Relaxed structures: Pm-3m KTaO3(110) on Pnma CaSnO3(001)

2 cells of KTaO3(110) on 1 of CaSnO3(001), with [1-10] along [100]; the film is strained by +0.9% and −1.0% in the plane and −0.1% along its normal. The learned potential PET-MAD placed the film on the substrate, for up to three pairs of terminations. DFT then relaxed up to 6 Å on each side of the interface, with the rest of the substrate held and the rest of the film rigid, and the same atoms of each slab alone.

The interface (14 Ca, 14 K, 84 O, 14 Sn and 14 Ta atoms), relaxed in r2SCAN+rVV10:
140
Lattice="5.6828 0 0 0 7.8854 0 0 0 51.84" pbc="T T F"
O 1.856 0.077 6.711
O 1.857 3.865 6.711
O 5.346 5.914 6.925
Ca 2.968 5.916 7.191
Ca 2.935 1.973 7.46
O 5.314 1.972 7.721
Sn 0.146 4.022 7.655
Sn 0.145 7.806 7.653
O 3.999 4.301 8.639
O 4.001 7.527 8.638
O 1.01 7.541 9.449
O 1.009 4.285 9.45
O 2.567 1.97 9.732
Sn 2.828 3.944 10.324
Ca 5.336 5.914 10.338
Sn 2.829 7.883 10.324
Ca 0.265 1.972 10.42
O 3.052 5.915 10.898
O 4.504 0.44 11.451
O 4.503 3.503 11.451
O 1.7 0.425 12.019
O 1.7 3.517 12.019
O 0.218 5.914 12.536
Ca 3.147 1.971 13.028
Sn 0 0 13.105
Sn 0 3.943 13.105
Ca 2.535 5.914 13.183
O 5.465 1.971 13.675
O 3.982 4.368 14.192
O 3.982 7.46 14.192
O 1.141 4.368 14.774
O 1.141 7.46 14.774
O 2.624 1.971 15.291
Ca 5.377 5.914 15.783
Sn 2.841 0 15.86
Ca 0.306 1.971 15.938
Sn 2.841 3.943 15.86
O 3.059 5.914 16.43
O 4.542 0.425 16.947
O 4.542 3.517 16.947
O 1.7 0.425 17.529
O 1.7 3.517 17.529
O 0.218 5.914 18.046
Ca 3.147 1.971 18.538
Sn 0 0 18.615
Sn 0 3.943 18.615
Ca 2.535 5.914 18.693
O 5.465 1.971 19.185
O 3.982 4.368 19.702
O 3.982 7.46 19.702
O 1.139 4.379 20.279
O 1.14 7.449 20.279
O 2.633 1.972 20.794
Ca 5.376 5.914 21.318
Sn 2.84 3.946 21.355
Sn 2.84 7.882 21.355
Ca 0.295 1.971 21.46
O 3.038 5.914 21.96
O 4.565 0.337 22.423
O 4.564 3.603 22.423
O 1.724 0.426 23.015
O 1.722 3.517 23.014
O 0.226 5.913 23.668
Sn 0.016 0.019 24.098
Sn 0.015 3.923 24.098
Ca 3.075 1.973 24.157
Ca 2.621 5.913 24.239
O 5.43 1.97 24.472
O 4.028 4.19 25.33
O 4.029 7.635 25.331
O 1.361 4.132 25.641
O 1.361 7.693 25.641
O 2.88 1.97 26.68
Ta 2.819 3.967 26.913
K 5.62 5.913 26.949
Ta 2.82 7.865 26.911
K 0.027 1.971 26.977
O 2.846 5.913 27.077
O 4.296 0.056 28.283
O 4.296 3.884 28.283
O 1.455 0.07 28.369
O 1.455 3.869 28.369
Ta 0.001 0.006 29.733
K 2.852 1.97 29.741
Ta 0 3.935 29.734
O 0.001 5.912 29.693
K 2.84 5.913 29.749
O 5.674 1.97 29.783
O 4.252 3.953 31.129
O 4.252 7.872 31.129
O 1.411 3.951 31.152
O 1.41 7.873 31.152
O 2.837 1.97 32.547
K 5.678 1.97 32.547
Ta 2.837 3.941 32.547
O 2.837 5.912 32.547
K 5.678 5.912 32.547
Ta 2.837 7.884 32.547
O 1.416 3.941 33.953
O 4.258 3.941 33.953
O 1.416 7.884 33.953
O 4.258 7.884 33.953
K 2.837 1.97 35.36
O 5.678 1.97 35.36
Ta 5.678 3.941 35.36
K 2.837 5.912 35.36
O 5.678 5.912 35.36
Ta 5.678 7.884 35.36
O 1.416 3.941 36.767
O 4.258 3.941 36.767
O 1.416 7.884 36.767
O 4.258 7.884 36.767
O 2.837 1.97 38.174
K 5.678 1.97 38.174
Ta 2.837 3.941 38.174
O 2.837 5.912 38.174
K 5.678 5.912 38.174
Ta 2.837 7.884 38.174
O 1.416 3.941 39.581
O 4.258 3.941 39.581
O 1.416 7.884 39.581
O 4.258 7.884 39.581
K 2.833 1.97 40.946
K 2.833 5.913 40.946
Ta 5.623 0.001 40.994
O 0.018 1.971 40.956
Ta 5.623 3.944 40.994
O 0.018 5.914 40.956
O 1.529 3.941 42.299
O 1.529 7.884 42.299
O 4.503 3.941 42.542
O 4.503 7.884 42.542
Ta 2.731 0.001 43.691
Ta 2.731 3.944 43.691
O 3.088 1.972 43.786
O 3.088 5.914 43.786
K 0.055 1.971 44.334
K 0.055 5.914 44.334
O 1.655 3.94 45.121
O 1.655 7.883 45.121

The strained slab of Pm-3m KTaO3(110) alone (14 K, 42 O and 14 Ta atoms), relaxed in r2SCAN+rVV10:
70
Lattice="5.6828 0 0 0 7.8854 0 0 0 33.6" pbc="T T F"
O 1.697 3.94 7.053
O 1.697 7.883 7.052
K 0.11 1.969 7.841
K 0.11 5.912 7.841
O 3.143 1.969 8.377
O 3.143 5.912 8.377
Ta 2.775 3.941 8.477
Ta 2.775 7.884 8.477
O 4.564 3.94 9.601
O 4.564 7.883 9.601
O 1.582 3.941 9.878
O 1.582 7.883 9.878
O 0.058 1.969 11.204
K 2.867 1.969 11.216
Ta 5.658 3.941 11.165
O 0.058 5.912 11.204
K 2.867 5.912 11.216
Ta 5.658 7.883 11.165
O 4.267 3.94 12.536
O 4.267 7.883 12.536
O 1.458 3.94 12.593
O 1.458 7.883 12.593
O 2.837 1.969 13.985
K 5.678 1.969 13.985
Ta 2.837 3.94 13.985
O 2.837 5.911 13.985
K 5.678 5.911 13.985
Ta 2.837 7.883 13.985
O 1.416 3.94 15.392
O 4.258 3.94 15.392
O 1.416 7.883 15.392
O 4.258 7.883 15.392
K 2.837 1.969 16.799
O 5.678 1.969 16.799
Ta 5.678 3.94 16.799
K 2.837 5.911 16.799
O 5.678 5.911 16.799
Ta 5.678 7.883 16.799
O 1.416 3.94 18.206
O 4.258 3.94 18.206
O 1.416 7.883 18.206
O 4.258 7.883 18.206
O 2.837 1.969 19.613
K 5.678 1.969 19.613
Ta 2.837 3.94 19.613
O 2.837 5.911 19.613
K 5.678 5.911 19.613
Ta 2.837 7.883 19.613
O 1.416 3.94 21.02
O 4.258 3.94 21.02
O 1.416 7.883 21.02
O 4.258 7.883 21.02
Ta 5.622 0 22.433
O 0.018 1.97 22.394
K 2.833 1.969 22.384
Ta 5.622 3.943 22.433
O 0.018 5.912 22.394
K 2.833 5.912 22.384
O 1.529 3.94 23.738
O 1.529 7.883 23.738
O 4.503 3.94 23.981
O 4.503 7.883 23.981
Ta 2.731 0 25.13
Ta 2.731 3.943 25.13
O 3.088 1.971 25.225
O 3.088 5.913 25.225
K 0.055 1.97 25.772
K 0.055 5.913 25.772
O 1.655 3.939 26.559
O 1.655 7.882 26.559
